Relaxed structures: Fm-3m Na2S(110) on F-43m CdTe(110)

1 cell of Na2S(110) on 1 of CdTe(110), with [1-10] along [1-10]; the film is strained by +0.8% and +0.8% in the plane and −0.4% along its normal. The learned potential PET-MAD placed the film on the substrate, for up to three pairs of terminations. DFT then relaxed up to 6 Å on each side of the interface, with the rest of the substrate held and the rest of the film rigid, and the same atoms of each slab alone.

The interface (10 Cd, 16 Na, 8 S and 10 Te atoms), relaxed in r2SCAN+rVV10:
44
Lattice="4.6152 0 0 0 6.5269 0 0 0 53.76" pbc="T T F"
Te 4.613 5.041 7.282
Cd 2.304 3.733 8.088
Cd 4.614 6.459 9.702
Te 2.305 1.579 9.83
Cd 2.308 3.264 12.093
Te 0 4.895 12.093
Cd 0 0 14.4
Te 2.308 1.632 14.4
Cd 2.308 3.264 16.708
Te 0 4.895 16.708
Cd 0 0 19.016
Te 2.308 1.632 19.016
Cd 2.308 3.264 21.323
Te 0 4.895 21.323
Cd 0 0 23.631
Te 2.308 1.632 23.631
Cd 2.316 3.327 25.863
Te 0.007 4.935 25.973
Te 2.319 1.715 28.163
Cd 0.014 0.064 28.274
Na 2.31 3.836 30.348
S 0.003 5.502 30.632
Na 2.304 0.469 30.827
Na 4.612 3.894 32.848
Na 0.004 0.697 32.9
S 2.308 2.296 32.857
Na 2.303 0.657 35.127
Na 2.303 3.921 35.127
S 4.611 5.552 35.127
Na 4.611 0.657 37.408
S 2.303 2.289 37.408
Na 4.611 3.921 37.408
Na 2.303 0.657 39.689
Na 2.303 3.921 39.689
S 4.611 5.552 39.689
Na 4.611 0.657 41.969
S 2.303 2.289 41.969
Na 4.611 3.921 41.969
Na 2.302 0.661 44.231
Na 2.304 3.918 44.232
S 4.61 5.554 44.312
Na 4.614 0.797 46.478
S 2.308 2.289 46.451
Na 4.614 3.778 46.475

The strained slab of Fm-3m Na2S(110) alone (16 Na and 8 S atoms), relaxed in r2SCAN+rVV10:
24
Lattice="4.6152 0 0 0 6.5269 0 0 0 30.24" pbc="T T F"
Na 2.308 0.513 7.195
Na 2.307 4.059 7.19
S 0.001 5.552 7.219
Na 4.612 0.655 9.436
S 2.304 2.29 9.358
Na 4.612 3.924 9.438
Na 2.303 0.657 11.7
Na 2.303 3.921 11.7
S 4.611 5.552 11.7
Na 4.611 0.657 13.98
S 2.303 2.289 13.98
Na 4.611 3.921 13.98
Na 2.303 0.657 16.261
Na 2.303 3.921 16.261
S 4.611 5.552 16.261
Na 4.611 0.657 18.541
S 2.303 2.289 18.541
Na 4.611 3.921 18.541
Na 2.302 0.661 20.803
Na 2.304 3.918 20.804
S 4.61 5.554 20.884
Na 4.614 0.797 23.05
S 2.308 2.289 23.023
Na 4.614 3.778 23.047
